Relaxed structures: P63/mmc Ti3Al(0001) on R-3 CaPdF6(01-12)

2 cells of Ti3Al(0001) on 2 of CaPdF6(01-12), with [11-20] along [01-1-1]; the film is strained by +1.7% and −0.6% in the plane and −0.2% along its normal. The learned potential PET-MAD placed the film on the substrate, for up to three pairs of terminations. DFT then relaxed up to 6 Å on each side of the interface, with the rest of the substrate held and the rest of the film rigid, and the same atoms of each slab alone.

The interface (10 Al, 10 Ca, 60 F, 10 Pd and 30 Ti atoms), relaxed in r2SCAN+rVV10:
120
Lattice="0 5.7043 0 -10.1161 0 0 0 0 43.2" pbc="T T F"
F -6.681 5.679 7.42
F -1.623 5.679 7.42
F -9.078 0.579 8.437
F -4.02 0.579 8.437
F -8.258 3.657 8.412
F -3.2 3.657 8.412
Pd -7.537 5.327 9.053
Pd -2.479 5.327 9.053
Ca -10.022 2.443 9.18
Ca -4.964 2.443 9.18
F -6.835 1.287 9.696
F -1.777 1.287 9.696
F -6.002 4.363 9.664
F -0.944 4.363 9.664
F -8.384 4.961 10.768
F -3.326 4.961 10.768
F -9.229 2.137 11.21
F -4.171 2.137 11.21
F -6.587 2.762 12.205
F -1.529 2.762 12.205
F -5.749 0.155 12.255
F -0.691 0.155 12.255
Pd -5.058 1.829 12.877
Pd 0 1.829 12.877
Ca -7.587 4.681 12.877
Ca -2.529 4.681 12.877
F -8.572 0.909 13.537
F -3.514 0.909 13.537
F -9.428 3.507 13.49
F -4.369 3.507 13.49
F -5.913 1.52 14.562
F -0.855 1.52 14.562
F -6.732 4.38 14.956
F -1.674 4.38 14.956
F -8.276 2.394 16.028
F -3.218 2.394 16.028
F -9.131 4.991 15.98
F -4.073 4.991 15.98
Ca -5.058 1.219 16.64
Ca 0 1.219 16.64
Pd -7.587 4.071 16.64
Pd -2.529 4.071 16.64
F -6.899 0.045 17.253
F -1.84 0.045 17.253
F -6.043 3.152 17.3
F -0.985 3.152 17.3
F -8.442 3.762 18.325
F -3.384 3.762 18.325
F -9.261 0.919 18.719
F -4.203 0.919 18.719
F -6.602 1.529 19.743
F -1.544 1.529 19.743
F -5.747 4.636 19.791
F -0.689 4.636 19.791
Ca -7.444 3.489 20.169
Ca -2.444 3.585 20.232
Pd -10.054 0.75 20.48
Pd -4.903 1.005 20.511
F -8.452 5.523 21.173
F -9.284 2.715 21.252
F -3.316 0.013 21.54
F -3.756 3.035 22.094
F -5.646 1.038 22.402
Pd -2.286 1.589 22.479
F -7.124 3.737 22.532
F -0.555 0.442 22.552
Ca -5.159 4.599 22.661
Pd -7.932 1.129 22.916
Ca -9.416 4.163 22.864
F -1.31 3.287 22.978
F -8.531 4.78 24.89
F -8.408 1.966 24.952
F -4.648 4.78 25.048
F -2.229 1.944 25.369
F -4.512 1.951 25.386
F -6.592 0.446 25.479
F -0.242 0.581 25.481
F -0.236 3.318 25.481
F -6.588 3.444 25.491
F -2.365 4.809 25.478
Ti -8.479 0.491 26.393
Ti -8.469 3.405 26.416
Ti -3.434 0.553 26.526
Ti -3.433 3.351 26.518
Al -5.856 4.798 26.514
Al -0.892 1.947 26.597
Ti -5.952 1.944 26.806
Ti -0.858 4.803 26.772
Ti -9.297 1.944 28.731
Ti -4.316 4.801 28.722
Ti -1.726 0.541 28.848
Al -4.184 1.949 28.841
Ti -1.721 3.35 28.845
Al -9.264 4.8 28.809
Ti -6.797 0.466 28.868
Ti -6.794 3.421 28.875
Ti -8.389 0.504 31.135
Ti -3.342 0.544 31.135
Ti -5.8 1.942 31.134
Al -0.801 1.942 31.135
Ti -8.4 3.396 31.135
Ti -3.331 3.356 31.135
Al -5.859 4.795 31.135
Ti -0.742 4.795 31.134
Al -4.177 1.946 33.412
Al -9.235 4.798 33.412
Ti -6.711 0.506 33.471
Ti -1.655 0.532 33.471
Ti -9.295 1.944 33.466
Ti -6.713 3.384 33.471
Ti -1.653 3.359 33.471
Ti -4.237 4.796 33.466
Ti -8.43 0.435 35.686
Ti -3.371 0.595 35.686
Ti -5.731 1.942 35.686
Ti -3.372 3.287 35.686
Ti -8.429 3.447 35.686
Ti -0.674 4.795 35.686
Al -0.798 1.942 35.792
Al -5.856 4.794 35.792

The strained slab of P63/mmc Ti3Al(0001) alone (10 Al and 30 Ti atoms), relaxed in r2SCAN+rVV10:
40
Lattice="0 5.7043 0 -10.1161 0 0 0 0 22.4" pbc="T T F"
Al -0.872 1.913 6.557
Al -5.93 4.765 6.557
Ti -8.481 0.448 6.662
Ti -3.423 0.527 6.661
Ti -5.828 1.914 6.669
Ti -3.423 3.301 6.662
Ti -8.481 3.38 6.661
Ti -0.77 4.766 6.669
Ti -6.771 0.475 8.864
Ti -1.716 0.497 8.864
Ti -9.367 1.914 8.856
Al -4.236 1.915 8.919
Ti -6.774 3.349 8.864
Ti -1.713 3.327 8.864
Al -9.294 4.767 8.919
Ti -4.309 4.766 8.856
Ti -8.445 0.471 11.198
Ti -3.398 0.511 11.198
Ti -5.856 1.909 11.197
Al -0.858 1.909 11.198
Ti -3.387 3.323 11.198
Ti -8.456 3.363 11.198
Al -5.916 4.761 11.198
Ti -0.798 4.761 11.197
Ti -6.767 0.473 13.534
Ti -1.712 0.498 13.533
Ti -9.351 1.911 13.529
Al -4.234 1.913 13.475
Ti -1.709 3.325 13.534
Ti -6.77 3.351 13.533
Al -9.292 4.765 13.475
Ti -4.293 4.763 13.529
Ti -8.487 0.402 15.749
Ti -3.427 0.562 15.749
Ti -5.788 1.909 15.749
Ti -3.429 3.254 15.749
Ti -8.485 3.414 15.749
Ti -0.73 4.761 15.749
Al -0.854 1.908 15.855
Al -5.912 4.761 15.855
